Relaxed structures: Cmc21 Bi2GeO5(100) on I-42d ZnGeAs2(100)

2 cells of Bi2GeO5(100) on 1 of ZnGeAs2(100), with [010] along [010]; the film is strained by +4.2% and +3.1% in the plane and −2.6% along its normal. The learned potential PET-MAD placed the film on the substrate, for up to three pairs of terminations. DFT then relaxed up to 6 Å on each side of the interface, with the rest of the substrate held and the rest of the film rigid, and the same atoms of each slab alone.

The interface (32 As, 24 Bi, 28 Ge, 60 O and 16 Zn atoms), relaxed in r2SCAN+rVV10:
160
Lattice="5.655 0 0 0 11.166 0 0 0 60.48" pbc="T T F"
Ge 5.215 6.124 6.848
Zn 0.009 0.007 8.353
As 1.708 1.556 8.492
As 4.008 9.549 8.651
As 4.843 4.76 8.764
As 0.979 6.553 8.811
Zn 0.159 2.689 10.029
Ge 2.759 0.016 10.07
Zn 2.913 5.554 10.116
Ge 5.576 8.371 10.151
As 4.245 1.413 11.482
As 1.444 4.167 11.524
As 1.402 9.747 11.534
As 4.203 6.988 11.594
Zn 0 0 12.94
Ge 2.828 2.792 12.94
Ge 0 5.583 12.94
Zn 2.828 8.374 12.94
As 1.417 1.396 14.354
As 4.241 4.187 14.351
As 1.41 6.979 14.354
As 4.241 9.77 14.358
Ge 2.828 0 15.768
Zn 0 2.792 15.768
Zn 2.828 5.583 15.768
Ge 0 8.374 15.768
As 4.238 1.396 17.182
As 1.414 4.187 17.185
As 4.245 6.979 17.182
As 1.414 9.77 17.178
Zn 0 0 18.595
Ge 2.828 2.792 18.595
Ge 0 5.583 18.595
Zn 2.828 8.374 18.595
As 1.417 1.396 20.009
As 4.241 4.187 20.006
As 1.41 6.979 20.009
As 4.241 9.77 20.013
Ge 2.828 0 21.423
Zn 0 2.792 21.423
Zn 2.828 5.583 21.423
Ge 0 8.374 21.423
As 4.238 1.396 22.837
As 1.414 4.187 22.84
As 4.245 6.979 22.837
As 1.414 9.77 22.833
Ge 2.828 2.804 24.236
Zn 2.811 8.357 24.227
Zn 0.012 0.005 24.26
Ge 0.006 5.584 24.275
As 4.22 9.745 25.622
As 1.46 1.404 25.654
As 4.228 4.173 25.673
As 1.442 6.989 25.692
Zn 5.555 2.657 27.049
Ge 2.888 0.013 27.059
Zn 2.844 5.579 27.137
Ge 0.011 8.425 27.057
As 1.308 4.139 28.419
As 1.24 10.02 28.437
As 4.361 6.986 28.529
As 4.423 1.136 28.583
Zn 2.708 8.452 29.417
Ge 2.868 2.682 29.522
Bi 0.158 5.568 30.437
O 3.626 3.826 30.709
O 1.778 7.062 30.681
O 2.216 1.67 30.947
O 3.083 9.5 31.182
Bi 1.579 10.888 31.657
Bi 2.943 7.631 32.299
Bi 3.092 2.981 32.602
O 0.958 3.052 33.047
O 3.068 5.252 33.242
O 1.24 8.573 33.197
O 2.873 0.381 33.305
O 4.514 9.401 34.418
O 5.274 6.641 34.54
O 5.337 1.025 34.624
Ge 0.365 2.679 34.627
Ge 0.261 8.299 34.609
Ge 3.926 11.08 34.61
Ge 3.989 5.418 34.703
O 4.677 3.806 35.018
O 1.394 2.915 35.999
O 3.085 5.801 36.129
O 1.093 8.517 36.108
O 3.178 0.058 36.166
Bi 3.386 2.309 37.219
Bi 0.997 5.087 37.198
Bi 3.386 7.892 37.219
Bi 0.997 10.67 37.198
O 5.109 3.897 38.447
O 5.109 9.48 38.447
O 2.073 1.111 38.45
O 4.898 1.113 38.456
O 2.279 3.897 38.457
O 2.073 6.694 38.45
O 4.898 6.696 38.456
O 2.279 9.48 38.457
Bi 0.559 2.309 39.686
Bi 3.823 5.09 39.703
Bi 0.559 7.892 39.686
Bi 3.823 10.673 39.703
O 0.311 0.093 40.779
O 4.036 2.913 40.781
O 0.311 5.676 40.779
O 4.036 8.496 40.781
O 2.589 0.932 42.272
Ge 3.194 2.625 42.269
O 1.751 3.719 42.273
Ge 1.151 5.414 42.272
O 2.589 6.516 42.272
Ge 3.194 8.208 42.269
O 1.751 9.302 42.273
Ge 1.151 10.997 42.272
O 0.31 0.095 43.763
O 4.043 2.914 43.754
O 0.31 5.678 43.763
O 4.043 8.497 43.754
Bi 3.824 5.087 44.833
Bi 3.824 10.67 44.833
Bi 0.559 2.309 44.854
Bi 0.559 7.892 44.854
O 2.07 1.113 46.091
O 4.901 1.111 46.085
O 2.281 3.897 46.082
O 5.107 3.897 46.092
O 2.07 6.696 46.091
O 4.901 6.694 46.085
O 2.281 9.48 46.082
O 5.107 9.48 46.092
Bi 3.386 2.309 47.321
Bi 0.996 5.09 47.339
Bi 3.386 7.892 47.321
Bi 0.996 10.673 47.339
O 3.266 0.094 48.35
O 1.083 2.894 48.358
O 3.266 5.677 48.35
O 1.083 8.477 48.358
Ge 0.376 2.719 49.935
Ge 3.963 5.509 49.932
Ge 0.376 8.302 49.935
Ge 3.963 11.092 49.932
O 5.34 1.079 50.122
O 4.655 3.871 50.132
O 5.34 6.662 50.122
O 4.655 9.454 50.132
O 2.8 0.297 51.166
O 1.53 3.086 51.179
O 2.8 5.881 51.166
O 1.53 8.669 51.179
Bi 3.139 2.42 52.546
Bi 3.139 8.003 52.546
Bi 1.21 5.212 52.557
Bi 1.21 10.795 52.557
O 1.708 1.377 53.554
O 2.646 4.165 53.552
O 1.708 6.96 53.554
O 2.646 9.748 53.552

The strained slab of Cmc21 Bi2GeO5(100) alone (24 Bi, 12 Ge and 60 O atoms), relaxed in r2SCAN+rVV10:
96
Lattice="5.655 0 0 0 11.166 0 0 0 35.84" pbc="T T F"
O 1.737 1.369 6.666
O 2.7 4.161 6.675
O 1.735 6.949 6.667
O 2.693 9.743 6.67
Bi 3.19 2.396 7.646
Bi 1.238 5.188 7.642
Bi 3.186 7.981 7.645
Bi 1.236 10.774 7.64
O 1.595 3.064 9.045
O 1.592 8.65 9.043
O 2.819 0.276 9.055
O 2.817 5.862 9.058
O 5.355 1.065 10.065
O 4.717 3.857 10.051
O 5.355 6.648 10.064
O 4.716 9.439 10.054
Ge 0.424 2.688 10.266
Ge 3.994 5.478 10.27
Ge 0.423 8.271 10.266
Ge 3.994 11.06 10.27
O 3.321 0.043 11.865
O 1.101 2.849 11.856
O 3.324 5.624 11.866
O 1.103 8.431 11.855
Bi 1.036 5.07 12.849
Bi 1.036 10.653 12.849
Bi 3.425 2.292 12.87
Bi 3.425 7.875 12.87
O 2.112 1.094 14.101
O 4.936 1.096 14.107
O 2.318 3.88 14.108
O 5.147 3.88 14.098
O 2.112 6.677 14.101
O 4.936 6.679 14.107
O 2.318 9.463 14.108
O 5.147 9.463 14.098
Bi 0.598 2.292 15.337
Bi 0.598 7.875 15.337
Bi 3.862 5.073 15.355
Bi 3.862 10.656 15.355
O 0.349 0.076 16.43
O 4.075 2.896 16.432
O 0.349 5.659 16.43
O 4.075 8.479 16.432
O 2.627 0.915 17.923
Ge 3.232 2.608 17.92
O 1.789 3.702 17.924
Ge 1.19 5.397 17.923
O 2.627 6.498 17.923
Ge 3.232 8.191 17.92
O 1.789 9.285 17.924
Ge 1.19 10.98 17.923
O 0.349 0.078 19.414
O 4.081 2.897 19.405
O 0.349 5.661 19.414
O 4.081 8.48 19.405
Bi 0.598 2.292 20.505
Bi 3.863 5.07 20.484
Bi 0.598 7.875 20.505
Bi 3.863 10.653 20.484
O 2.109 1.096 21.742
O 4.939 1.094 21.736
O 2.32 3.88 21.733
O 5.146 3.88 21.743
O 2.109 6.679 21.742
O 4.939 6.677 21.736
O 2.32 9.463 21.733
O 5.146 9.463 21.743
Bi 3.425 2.292 22.972
Bi 1.034 5.073 22.99
Bi 3.425 7.875 22.972
Bi 1.034 10.656 22.99
O 3.304 0.077 24.001
O 1.122 2.877 24.009
O 3.304 5.66 24.001
O 1.122 8.46 24.009
Ge 0.415 2.702 25.586
Ge 4.002 5.492 25.584
Ge 0.415 8.285 25.586
Ge 4.002 11.075 25.584
O 5.379 1.062 25.773
O 4.693 3.854 25.783
O 5.379 6.645 25.773
O 4.693 9.437 25.783
O 2.838 0.28 26.817
O 1.569 3.069 26.83
O 2.838 5.863 26.817
O 1.569 8.652 26.83
Bi 3.177 2.403 28.197
Bi 1.248 5.195 28.208
Bi 3.177 7.986 28.197
Bi 1.248 10.778 28.208
O 1.747 1.359 29.205
O 2.684 4.148 29.203
O 1.747 6.942 29.205
O 2.684 9.731 29.203

The interface (32 As, 24 Bi, 28 Ge, 60 O and 16 Zn atoms), relaxed in r2SCAN+rVV10:
160
Lattice="5.655 0 0 0 11.166 0 0 0 60.48" pbc="T T F"
As 1.062 0.611 7.178
As 4.942 9.987 7.281
Ge 2.905 10.941 8.675
Zn 0.352 2.243 8.835
Ge 0.466 8.264 8.751
Zn 2.192 6.415 9.029
As 4.122 1.42 10.038
As 1.391 4.216 9.961
As 4.322 7.1 10.015
As 1.526 9.775 10.308
Ge 5.593 5.573 11.443
Zn 5.608 0.058 11.477
Ge 2.806 2.842 11.477
Zn 2.9 8.329 11.57
As 1.417 1.396 12.91
As 4.241 4.187 12.906
As 1.41 6.979 12.91
As 4.241 9.77 12.913
Ge 2.828 0 14.323
Zn 0 2.792 14.323
Zn 2.828 5.583 14.323
Ge 0 8.374 14.323
As 4.238 1.396 15.737
As 1.414 4.187 15.741
As 4.245 6.979 15.737
As 1.414 9.77 15.734
Zn 0 0 17.151
Ge 2.828 2.792 17.151
Ge 0 5.583 17.151
Zn 2.828 8.374 17.151
As 1.417 1.396 18.565
As 4.241 4.187 18.561
As 1.41 6.979 18.565
As 4.241 9.77 18.568
Ge 2.828 0 19.978
Zn 0 2.792 19.978
Zn 2.828 5.583 19.978
Ge 0 8.374 19.978
As 4.238 1.396 21.392
As 1.414 4.187 21.396
As 4.245 6.979 21.392
As 1.414 9.77 21.389
Zn 0 0 22.806
Ge 2.828 2.792 22.806
Ge 0 5.583 22.806
Zn 2.828 8.374 22.806
As 1.435 1.357 24.229
As 4.233 4.155 24.217
As 1.455 6.993 24.199
As 4.213 9.815 24.234
Zn 5.528 2.622 25.614
Zn 2.842 5.568 25.633
Ge 0.072 8.472 25.56
Ge 2.839 0.024 25.72
As 1.295 4.098 26.836
As 4.434 7.009 26.894
As 1.364 9.854 27.154
As 4.222 1.31 27.255
Zn 2.7 8.088 28.064
Ge 0.126 5.59 28.34
Ge 2.592 2.79 28.4
Zn 5.48 10.961 28.878
As 3.726 4.704 29.472
As 2.003 6.468 29.652
O 5.532 1.233 30.314
O 5.18 9.776 30.41
O 0.718 4.128 30.934
Bi 1.585 2.291 31.003
O 4.771 6.835 31.031
Bi 0.477 8.207 31.677
Bi 4.601 0.129 31.933
Bi 4.815 4.962 32.091
O 0.924 11.147 32.733
O 4.614 2.407 32.866
O 0.803 6.121 33.099
O 4.577 8.982 33.056
O 2.409 3.866 34.069
Ge 3.676 2.594 34.31
O 3.267 6.609 34.288
Ge 1.583 10.998 34.345
Ge 1.817 5.538 34.371
Ge 3.683 8.337 34.394
O 2.953 0.955 34.505
O 2.183 9.322 34.49
O 0.599 0.176 35.718
O 4.502 2.967 35.791
O 1.033 5.623 35.917
O 4.518 8.513 35.9
Bi 1.034 2.312 36.935
Bi 4.3 5.089 36.913
Bi 1.034 7.894 36.935
Bi 4.3 10.672 36.913
O 2.545 1.115 38.172
O 5.376 1.113 38.166
O 2.756 3.9 38.163
O 5.582 3.899 38.173
O 2.545 6.698 38.172
O 5.376 6.696 38.166
O 2.756 9.482 38.163
O 5.582 9.482 38.173
Bi 3.862 2.311 39.402
Bi 1.471 5.093 39.42
Bi 3.862 7.894 39.402
Bi 1.471 10.675 39.42
O 3.614 0.095 40.495
O 1.684 2.916 40.497
O 3.614 5.678 40.495
O 1.684 8.498 40.497
O 0.236 0.935 41.988
Ge 0.842 2.628 41.985
O 5.053 3.721 41.989
Ge 4.454 5.416 41.988
O 0.236 6.518 41.988
Ge 0.842 8.211 41.985
O 5.053 9.304 41.989
Ge 4.454 10.999 41.988
O 3.613 0.097 43.479
O 1.69 2.917 43.47
O 3.613 5.68 43.479
O 1.69 8.499 43.47
Bi 1.472 5.089 44.549
Bi 1.472 10.672 44.549
Bi 3.862 2.312 44.57
Bi 3.862 7.894 44.57
O 2.548 1.113 45.801
O 5.373 1.115 45.807
O 2.755 3.899 45.808
O 5.584 3.9 45.798
O 2.548 6.696 45.801
O 5.373 6.698 45.807
O 2.755 9.482 45.808
O 5.584 9.482 45.798
Bi 1.034 2.311 47.037
Bi 1.034 7.894 47.037
Bi 4.298 5.093 47.055
Bi 4.298 10.675 47.055
O 0.913 0.096 48.066
O 4.386 2.896 48.074
O 0.913 5.679 48.066
O 4.386 8.479 48.074
Ge 1.611 5.511 49.648
Ge 1.611 11.094 49.648
Ge 3.679 2.721 49.651
Ge 3.679 8.304 49.651
O 2.988 1.081 49.838
O 2.302 3.873 49.848
O 2.988 6.664 49.838
O 2.302 9.456 49.848
O 0.448 0.3 50.882
O 4.833 3.088 50.895
O 0.448 5.883 50.882
O 4.833 8.671 50.895
Bi 0.786 2.422 52.262
Bi 4.513 5.214 52.273
Bi 0.786 8.005 52.262
Bi 4.513 10.797 52.273
O 5.011 1.379 53.27
O 0.293 4.168 53.268
O 5.011 6.962 53.27
O 0.293 9.751 53.268
